Relaxed surfaces of Zr2AlSi (Amm2)

Miller indices refer to the conventional cell with roughly a = 3.8 Å, b = 3.9 Å, c = 10.2 Å. A slab's termination, or an adsorbate's site, needn't be the most stable one. Unless it was free, the lattice is the bulk crystal's, which may come from another functional.

A (111) slab (6 Al, 6 Si and 12 Zr atoms), relaxed in r2SCAN with the first 8 atoms held:
24
Lattice="5.4311 0 0 -1.3541 5.2714 0 0 0 29.0216" pbc="T T F"
Al 1.339 0.43 12.748
Zr 4.055 1.094 12.925
Zr 1.339 3.158 13.475
Si 4.055 3.814 13.65
Al 2.693 5.002 15.372
Zr 1.332 0.395 15.549
Zr 4.047 2.458 16.099
Si 1.332 3.114 16.274
Al 1.498 1.758 7.367
Zr 4.144 2.503 7.779
Zr 1.358 4.487 8.329
Si 4.07 5.233 8.293
Al 4.093 1.078 10.139
Zr 1.36 1.799 10.269
Zr 4.079 3.827 10.836
Si 1.358 4.497 11.048
Al -0.031 4.311 17.974
Zr 2.678 4.961 18.221
Zr 1.331 1.767 18.732
Si 4.033 2.449 18.884
Zr 0.019 4.258 20.748
Al 2.723 3.571 20.83
Zr 4.094 1.102 21.2
Si 1.305 1.649 21.526

A (001) slab (3 Al, 3 Si and 6 Zr atoms), relaxed in r2SCAN with the first 4 atoms held:
12
Lattice="3.8351 0 0 0 3.8457 0 0 0 28.1447" pbc="T T F"
Zr 1.918 0 12.594
Si 0 1.923 13.272
Al 0 0 14.864
Zr 1.918 1.923 15.551
Zr 0 0 7.668
Si 1.918 1.923 8.113
Al 1.918 0 9.8
Zr 0 1.923 10.416
Zr 0 0 17.72
Si 1.918 1.923 18.339
Al 1.918 0 20.026
Zr 0 1.923 20.406

A (113) slab (7 Al, 7 Si and 14 Zr atoms), relaxed in r2SCAN with the first 12 atoms held:
28
Lattice="5.4311 0 0 1.369 6.522 0 0 0 28.5115" pbc="T T F"
Zr 1.354 3.118 11.742
Al 5.431 5.739 12.099
Si 4.07 3.648 12.166
Zr 2.716 6.276 12.528
Zr 4.062 1.422 13.862
Al 2.708 4.043 14.22
Si 1.347 1.952 14.286
Zr 5.424 4.58 14.649
Zr 2.708 6.248 15.983
Al 5.416 2.347 16.341
Si 4.055 0.256 16.407
Zr 2.701 2.884 16.77
Al 4.136 2.639 7.64
Zr 6.754 6.509 7.662
Si 2.683 0.614 7.882
Zr 1.353 3.086 8.429
Zr 4.098 4.802 9.542
Al 1.406 0.859 10.018
Si 1.373 5.316 10.046
Zr 4.116 1.49 10.35
Zr 5.409 4.568 18.114
Al 2.664 0.671 18.46
Si 2.684 5.092 18.511
Zr 5.372 1.134 18.981
Zr 2.745 2.922 20.1
Si 5.385 3.353 20.636
Al 1.425 5.356 20.753
Zr 4.139 5.818 20.825

A (119) slab (10 Al, 10 Si and 20 Zr atoms), relaxed in r2SCAN with the first 18 atoms held:
40
Lattice="5.4311 0 0 -1.3243 13.2391 0 0 0 26.6105" pbc="T T F"
Al 2.738 10.347 11.163
Si 4.085 5.975 11.261
Zr 4.077 3.207 11.679
Zr 0.022 10.611 11.797
Al 0.015 7.84 12.208
Si 1.362 3.468 12.306
Zr 1.354 0.7 12.724
Zr 2.73 8.105 12.842
Al 2.723 5.334 13.253
Si 4.07 0.962 13.351
Zr 2.738 11.433 13.769
Zr 0.007 5.598 13.887
Al 0 2.827 14.297
Si 0.022 11.694 14.395
Zr 0.015 8.926 14.813
Zr 2.716 3.092 14.931
Al 2.708 0.321 15.342
Si 2.73 9.188 15.44
Zr 5.306 0.064 7.788
Si 2.601 0.402 8.145
Zr 1.362 10.879 8.698
Al 4.039 2.36 8.932
Si 4.078 10.964 9.106
Zr 4.094 8.276 9.739
Zr 1.268 2.284 9.816
Si 1.377 8.454 10.146
Al 0 12.828 10.18
Zr 1.355 5.697 10.728
Zr 2.715 13.166 10.71
Zr -0.003 0.512 15.795
Zr 2.738 6.436 15.886
Si 0.016 6.679 16.45
Al 4.108 11.033 16.5
Zr 0.075 4.022 16.799
Zr 1.394 11.259 16.806
Si 2.713 4.091 17.498
Al 1.332 8.585 17.489
Zr 4.037 8.543 17.905
Al 4.19 5.774 18.576
Zr 1.467 6.165 18.783

A (013) slab (6 Al, 6 Si and 12 Zr atoms), relaxed in r2SCAN with the first 8 atoms held:
24
Lattice="3.8457 0 0 0 7.6836 0 0 0 28.9036" pbc="T T F"
Si 1.923 1.926 12.585
Zr 1.923 6.664 13.02
Zr 0 3.812 13.348
Al 0 0.871 13.776
Si 1.923 4.798 15.127
Zr 1.923 1.852 15.562
Zr 0 6.683 15.89
Al 0 3.743 16.319
Si 1.923 3.882 7.551
Zr 1.923 0.882 8.023
Zr 0 5.81 8.293
Al 0 2.863 8.636
Si 1.923 6.745 10.057
Zr 1.923 3.807 10.498
Zr 0 0.971 10.762
Al 0 5.697 11.243
Si 1.923 7.67 17.665
Zr 1.923 4.695 18.144
Zr 0 1.862 18.452
Al 0 6.598 18.816
Si 1.923 2.854 20.254
Zr 1.923 7.543 20.581
Zr 0 4.781 20.89
Al 0 1.775 21.477

A (100) slab (4 Al, 4 Si and 8 Zr atoms), relaxed in r2SCAN with the first 8 atoms held:
16
Lattice="3.8351 0 0 1.9176 5.0936 0 0 0 28.4598" pbc="T T F"
Si 1.918 0.663 11.346
Zr 3.835 2.942 11.346
Al 1.918 2.255 13.268
Zr 1.918 5.078 13.268
Si 1.918 0.663 15.191
Zr 3.835 2.942 15.191
Al 1.918 2.255 17.114
Zr 1.918 5.078 17.114
Si 1.918 0.813 7.463
Zr 3.835 2.904 7.581
Zr 3.835 0.003 9.361
Al 1.918 2.261 9.44
Si 1.918 0.654 19.029
Zr 3.835 2.917 19.094
Zr 1.918 5.005 20.778
Al 1.918 2.053 21.123

A (115) slab (7 Al, 7 Si and 14 Zr atoms), relaxed in r2SCAN with the first 10 atoms held:
28
Lattice="5.4311 0 0 -1.3392 8.4873 0 0 0 26.3292" pbc="T T F"
Si 1.362 4.541 11.302
Al 2.723 6.582 11.761
Zr 0.007 6.995 12.31
Zr 1.354 1.961 12.389
Si 4.07 2.369 12.932
Al 0 4.41 13.391
Zr 2.716 4.822 13.94
Zr 2.723 8.276 14.019
Si 1.347 0.197 14.562
Al 2.708 2.238 15.02
Zr 5.359 0.107 7.742
Si 2.646 0.497 8.013
Al 4.06 2.592 8.285
Zr 1.281 2.748 9.18
Zr 1.349 6.355 9.213
Si 4.07 6.711 9.638
Al 1.381 0.223 10.191
Zr 4.091 0.73 10.637
Zr 4.074 4.128 10.705
Zr -0.004 2.67 15.586
Zr 0.014 6.124 15.652
Si 2.721 6.526 16.156
Al 5.393 0.102 16.686
Zr 2.679 0.286 17.082
Zr 2.773 4.037 17.147
Si -0.013 4.292 17.811
Al 1.454 6.206 18.422
Zr 4.156 6.592 18.561

A (108) slab (9 Al, 9 Si and 18 Zr atoms), relaxed in r2SCAN with the first 16 atoms held:
36
Lattice="3.8351 0 0 1.9176 16.204 0 0 0 25.6651" pbc="T T F"
Al 3.835 13.262 10.864
Zr 1.918 15.303 10.912
Zr 1.918 5.247 11.127
Si 3.835 7.286 11.167
Al 3.835 9.611 12.073
Zr 1.918 11.653 12.121
Zr 1.918 1.596 12.335
Si 3.835 3.635 12.375
Al 3.835 5.961 13.282
Zr 1.918 8.002 13.33
Zr 3.835 14.149 13.544
Si 1.918 16.188 13.584
Al 3.835 2.31 14.491
Zr 1.918 4.351 14.539
Zr 3.835 10.499 14.753
Si 1.918 12.537 14.793
Si 1.918 2.014 7.621
Zr 3.835 0.094 7.67
Al 1.918 4.471 8.265
Zr 3.835 6.516 8.62
Si 3.835 14.589 8.724
Zr 1.918 12.606 8.844
Zr 3.835 2.8 9.626
Al 1.918 0.732 9.711
Si 3.835 10.928 9.902
Zr 1.918 8.815 9.961
Zr 1.918 0.772 15.663
Al 1.918 14.902 15.78
Zr 3.835 6.787 16.036
Si 1.918 8.834 16.013
Zr 3.835 13.16 16.758
Zr 3.835 3.281 17.042
Al 1.918 11.18 16.954
Si 1.918 5.13 17.19
Zr 3.835 9.446 17.972
Al 1.918 7.428 18.216

A (117) slab (8 Al, 8 Si and 16 Zr atoms), relaxed in r2SCAN with the first 12 atoms held:
32
Lattice="5.4311 0 0 1.3839 10.7833 0 0 0 25.9444" pbc="T T F"
Zr 4.077 3.595 11.348
Al 5.446 8.258 11.425
Si 1.362 3.916 11.947
Zr 2.73 8.583 12.031
Zr 1.354 1.202 12.631
Al 2.723 5.865 12.708
Si 4.07 1.523 13.229
Zr 5.439 6.189 13.314
Zr 5.446 9.592 13.914
Al 5.431 3.471 13.991
Si 2.73 9.912 14.512
Zr 2.716 3.796 14.596
Zr 5.311 0.088 7.775
Si 2.605 0.453 8.104
Al 4.036 2.482 8.694
Zr 4.083 8.538 8.914
Si 1.36 8.661 9.321
Zr 1.262 2.483 9.585
Zr 1.338 5.972 10.156
Al 2.712 10.62 10.204
Si 4.069 6.324 10.625
Zr 4.042 0.237 10.707
Zr 2.734 7.221 15.215
Al 2.717 1.07 15.375
Zr 5.445 1.35 15.705
Si 5.442 7.524 15.76
Zr 5.507 4.913 16.361
Al 1.33 9.509 16.603
Si 2.715 5.05 17.049
Zr 4.033 9.536 17.023
Al 4.189 6.836 17.957
Zr 1.467 7.224 18.135

A (126) slab (9 Al, 9 Si and 18 Zr atoms), relaxed in r2SCAN with the first 12 atoms held:
36
Lattice="7.6836 0 0 2.8713 8.1006 0 0 0 25.1837" pbc="T T F"
Si 8.629 3.326 11.121
Zr 6.743 1.261 11.242
Zr 3.891 3.19 11.534
Al 2 1.127 11.649
Si 8.629 6.978 12.328
Zr 6.743 4.913 12.449
Zr 3.891 6.841 12.741
Al 2 4.778 12.856
Si 5.757 2.528 13.535
Zr 3.871 0.463 13.656
Zr 1.02 2.392 13.948
Al 6.812 0.329 14.063
Si 3.86 0.37 7.56
Zr 4.794 6.621 7.782
Al 7.712 6.251 7.887
Zr 6.775 0.339 8.1
Si 3.873 4.158 8.687
Zr 1.89 2.001 8.844
Al 4.803 1.929 9.199
Zr 6.719 3.985 9.194
Zr 9.596 5.708 9.98
Si 3.793 7.772 9.964
Zr 6.762 7.606 10.334
Al 4.839 5.572 10.475
Si 5.771 6.197 14.747
Zr 3.897 4.081 14.842
Al 6.846 4.014 15.199
Zr 8.704 6.066 15.225
Si 2.862 1.71 15.927
Zr 3.89 7.676 16.043
Zr 5.829 1.71 16.299
Al 6.746 7.645 16.667
Zr 8.664 3.275 17.084
Si 2.897 5.345 17.119
Zr 5.667 5.143 17.382
Al 3.82 3.118 17.757

A (019) slab (10 Al, 10 Si and 20 Zr atoms), relaxed in r2SCAN with the first 16 atoms held:
40
Lattice="3.8457 0 0 0 17.994 0 0 0 26.5214" pbc="T T F"
Al 0 4.879 11.306
Zr 1.923 2.846 11.422
Zr 0 14.717 11.842
Si 1.923 12.686 11.951
Al 0 8.557 12.392
Zr 1.923 6.524 12.508
Zr 0 0.402 12.928
Si 1.923 16.364 13.036
Al 0 12.236 13.477
Zr 1.923 10.202 13.593
Zr 0 4.08 14.014
Si 1.923 2.049 14.122
Al 0 15.914 14.563
Zr 1.923 13.88 14.679
Zr 0 7.758 15.099
Si 1.923 5.727 15.208
Si 1.923 15.911 7.66
Zr 0 17.9 7.654
Si 1.923 1.627 8.637
Zr 0 3.589 8.758
Al 0 15.445 9.101
Zr 1.923 13.425 9.368
Si 1.923 5.338 9.709
Zr 0 7.31 9.834
Al 0 1.164 10.249
Zr 1.923 17.14 10.34
Si 1.923 9.035 10.796
Zr 0 11.098 10.787
Al 0 1.542 15.71
Zr 1.923 17.512 15.674
Zr 0 11.475 16.207
Si 1.923 9.453 16.279
Zr 1.923 3.306 16.625
Al 0 5.27 16.818
Zr 0 15.157 17.17
Si 1.923 13.163 17.367
Zr 1.923 7.045 17.697
Al 0 9.009 17.908
Zr 1.923 10.787 18.825
Al 0 12.871 18.988

A (102) slab (5 Al, 5 Si and 10 Zr atoms), relaxed in r2SCAN with the first 10 atoms held:
20
Lattice="3.8351 0 0 1.9176 6.3823 0 0 0 29.7703" pbc="T T F"
Zr 3.835 5.8 11.695
Zr 1.918 2.937 11.942
Al 3.835 1.23 13.063
Si 1.918 5.184 13.638
Zr 3.835 3.483 14.764
Zr 1.918 0.62 15.011
Al 1.918 5.295 16.132
Si 1.918 2.866 16.707
Zr 3.835 1.166 17.833
Zr 3.835 4.685 18.08
Si 3.835 3.589 7.637
Zr 1.918 1.837 8.647
Zr 1.918 5.186 8.843
Al 3.835 3.546 10.049
Si 3.835 1.091 10.531
Al 1.918 2.972 19.218
Si 1.918 0.541 19.78
Zr 1.918 5.263 20.826
Zr 3.835 2.28 21.107
Al 1.918 0.469 22.322

A (104) slab (7 Al, 7 Si and 14 Zr atoms), relaxed in r2SCAN with the first 12 atoms held:
28
Lattice="3.8351 0 0 1.9176 9.225 0 0 0 28.4594" pbc="T T F"
Zr 1.918 2.834 11.747
Si 1.918 7.594 11.97
Al 3.835 0.851 12.236
Zr 3.835 5.616 12.466
Zr 3.835 8.852 13.87
Si 1.918 4.388 14.094
Al 1.918 6.87 14.359
Zr 3.835 2.41 14.589
Zr 3.835 5.646 15.993
Si 1.918 1.182 16.217
Al 1.918 3.664 16.483
Zr 1.918 8.429 16.713
Zr 3.835 0.137 7.636
Al 3.835 7.294 7.717
Si 3.835 4.746 7.785
Zr 1.918 2.794 8.294
Zr 1.918 6.085 9.5
Si 3.835 1.611 9.887
Al 3.835 4.094 10.134
Zr 3.835 8.825 10.279
Zr 3.835 2.414 18.095
Si 3.835 7.187 18.381
Al 1.918 0.442 18.593
Zr 1.918 5.21 18.922
Zr 1.918 8.456 20.147
Si 3.835 3.925 20.451
Zr 1.918 2.118 20.785
Al 3.835 6.462 20.861

A (106) slab (7 Al, 7 Si and 14 Zr atoms), relaxed in r2SCAN with the first 12 atoms held:
28
Lattice="3.8351 0 0 1.9176 12.6113 0 0 0 24.9989" pbc="T T F"
Si 1.918 6.141 10.606
Zr 3.835 4.108 10.762
Zr 3.835 10.58 11.138
Al 1.918 8.543 11.286
Si 1.918 2.623 12.16
Zr 3.835 0.59 12.315
Zr 3.835 7.062 12.691
Al 1.918 5.025 12.839
Si 3.835 11.717 13.713
Zr 1.918 9.683 13.868
Zr 3.835 3.544 14.244
Al 1.918 1.507 14.392
Si 3.835 0.548 7.584
Zr 3.835 11.251 7.802
Al 3.835 3.059 7.991
Zr 1.917 5.126 8.144
Si 1.918 9.657 9.026
Zr 3.835 7.555 9.26
Zr 1.918 1.523 9.502
Al 1.918 12.075 9.781
Si 3.835 8.176 15.29
Zr 1.917 6.126 15.502
Zr 3.835 0.074 15.715
Al 3.835 10.613 15.998
Zr 1.917 2.734 16.836
Si 3.835 4.59 16.804
Zr 1.918 8.974 17.19
Al 3.835 6.983 17.601

A (017) slab (8 Al, 8 Si and 16 Zr atoms), relaxed in r2SCAN with the first 12 atoms held:
32
Lattice="3.8457 0 0 0 14.3568 0 0 0 26.0127" pbc="T T F"
Si 1.923 8.715 11.582
Zr 0 10.748 11.628
Zr 1.923 2.528 11.671
Al 0 4.564 11.71
Si 1.923 12.3 12.943
Zr 1.923 6.113 13.032
Zr 0 14.334 12.988
Al 0 8.15 13.07
Si 1.923 1.529 14.303
Zr 0 3.563 14.349
Zr 1.923 9.699 14.393
Al 0 11.735 14.431
Si 1.923 12.258 7.547
Zr 0 14.243 7.695
Si 1.923 1.523 8.812
Al 0 11.681 8.947
Zr 0 3.471 9.071
Zr 1.923 9.645 9.062
Si 1.923 5.15 10.149
Zr 0 7.218 10.299
Zr 1.923 13.276 10.311
Al 0 0.939 10.377
Si 1.923 5.161 15.655
Zr 0 7.185 15.734
Zr 1.923 13.252 15.659
Al 0 0.918 15.865
Zr 1.923 2.644 16.884
Si 1.923 8.778 17.018
Zr 0 10.782 16.973
Al 0 4.595 17.24
Zr 1.923 6.297 18.294
Al 0 8.362 18.612
